Relaxed surfaces of La3Ni2In7 (Cmmm)

Miller indices refer to the conventional cell with roughly a = 4.7 Å, b = 28.0 Å, c = 4.6 Å. A slab's termination, or an adsorbate's site, needn't be the most stable one. Unless it was free, the lattice is the bulk crystal's, which may come from another functional.

A (010) slab (7 In, 3 La and 2 Ni atoms), relaxed in r2SCAN with the first 4 atoms held:
12
Lattice="4.6219 0 0 0 4.636 0 0 0 27.1428" pbc="T T F"
Ni 0 0 11.424
La 2.311 2.318 12.886
In 0 0 13.957
In 0 2.318 15.647
La 0 0 7.856
In 2.311 2.318 8.156
In 2.311 0 10.285
In 0 2.318 10.291
La 2.311 0 16.631
Ni 0 2.318 18.182
In 0 0 19.122
In 2.311 2.318 19.12

A (151) slab (28 In, 12 La and 8 Ni atoms), relaxed in r2SCAN with the first 22 atoms held:
48
Lattice="6.5463 0 0 -1.6615 16.1843 0 0 0 26.1151" pbc="T T F"
La 0.01 2.716 11.383
In 1.642 5.925 11.367
In -0.01 15.832 11.482
In 3.263 15.825 11.478
In 1.632 12.874 11.646
La 4.905 12.874 11.646
In 0 9.924 11.814
In 3.273 9.917 11.81
In 3.283 3.64 11.924
La 4.915 6.849 11.908
Ni 1.642 8.11 12.647
Ni -1.642 15.984 13.468
La 3.293 1.061 14.207
In 4.925 4.27 14.191
In 0 14.17 14.302
In 3.273 14.177 14.306
La 1.642 11.22 14.47
In 4.915 11.22 14.47
In 0.01 8.263 14.633
In 3.283 8.269 14.637
In 0.02 1.985 14.748
La 1.652 5.194 14.732
In 1.679 1.041 8.622
In 4.929 1.085 8.655
La 3.207 4.134 8.748
In 4.415 7.471 8.674
La 1.669 14.396 8.748
In 4.946 14.704 8.73
Ni 0.057 2.971 8.775
In -0.102 11.595 8.902
In -0.091 5.425 9.015
In 3.205 11.395 9.04
La 1.26 8.44 9.188
Ni 4.961 9.678 9.826
Ni 3.293 1.461 10.684
Ni 4.915 6.449 15.431
Ni 1.586 14.416 16.289
La -1.26 15.654 16.927
In 1.753 2.485 17.1
In 3.341 12.699 17.075
In 0.102 12.499 17.213
Ni 1.604 4.939 17.34
In 3.793 0.438 17.441
La 5 3.776 17.367
In 1.601 9.39 17.385
La 4.878 9.698 17.367
In 3.278 6.824 17.461
In -0.017 6.868 17.493

A (131) slab (28 In, 12 La and 8 Ni atoms), relaxed in r2SCAN with the first 19 atoms held:
48
Lattice="6.5463 0 0 1.6216 14.8013 0 0 0 27.6667" pbc="T T F"
La 6.576 1.522 11.536
Ni 1.661 7.058 11.748
In 3.303 2.532 11.891
In 3.293 13.33 12.218
In 6.566 13.322 12.216
La 1.661 10.458 12.943
In 4.935 10.458 12.943
In 3.303 7.594 13.671
In 6.576 7.587 13.668
In 4.945 3.584 13.996
Ni 1.661 13.859 14.139
La 1.671 4.594 14.351
La 3.313 0.436 14.624
Ni 4.945 5.973 14.836
In 6.586 1.446 14.979
In 3.303 12.237 15.303
In 6.576 12.244 15.306
In 1.671 9.373 16.031
La 4.945 9.373 16.031
In 4.133 5.473 7.993
La 1.019 6.708 8.431
La 3.058 2.29 8.682
In 6.307 3.672 8.739
Ni 6.611 1.236 8.936
Ni 4.964 7.595 9.138
In 3.268 14.087 9.151
In 6.53 14.173 9.156
In 1.624 11.664 9.72
La 4.909 11.373 9.75
In 3.072 8.743 10.395
In 6.531 8.785 10.737
In 1.623 4.664 10.878
Ni 3.287 0.152 11.086
La 4.871 5.8 11.287
In 3.303 6.588 16.758
In 6.58 6.627 16.757
In 1.822 2.495 17.149
Ni 4.88 12.828 17.211
La 5.04 3.588 17.286
La 2.02 14.184 17.582
Ni 1.627 4.905 17.791
In 3.793 0.395 17.915
In 6.638 11.275 18.333
In 3.363 11.14 18.482
In 4.908 8.218 19.238
La 1.641 8.387 19.197
In 3.36 5.506 19.659
In 6.509 5.535 19.71

A (001) slab (21 In, 9 La and 6 Ni atoms), relaxed in r2SCAN with the first 12 atoms held:
36
Lattice="4.636 0 0 2.318 13.9632 0 0 0 27.1946" pbc="T T F"
La 0 0 12.442
In 2.318 2.46 12.442
Ni 4.636 3.604 12.442
In 4.636 6.137 12.442
In 2.318 7.827 12.442
Ni 2.318 10.359 12.442
In 4.636 11.503 12.442
In 2.318 0 14.753
In 4.636 2.468 14.753
La 2.318 5.066 14.753
La 4.636 8.897 14.753
In 2.318 11.495 14.753
La 0 0 7.619
In 2.318 2.524 7.692
In 4.636 11.439 7.692
In 4.636 6.128 8.036
In 2.318 7.835 8.036
Ni 4.636 3.617 8.105
Ni 2.318 10.346 8.105
In 2.318 0 9.97
La 2.317 4.955 10.12
La 4.637 9.008 10.12
In 4.635 2.302 10.181
In 2.319 11.661 10.181
In 2.318 2.277 16.867
In 4.636 11.686 16.867
La 0 0 17.027
In 4.636 6.151 17.146
In 2.318 7.813 17.146
Ni 4.636 3.548 17.235
Ni 2.318 10.415 17.235
La 2.318 4.564 18.982
La 4.636 9.399 18.982
In 2.318 0 19.529
In 4.636 2.14 19.644
In 2.318 11.823 19.644
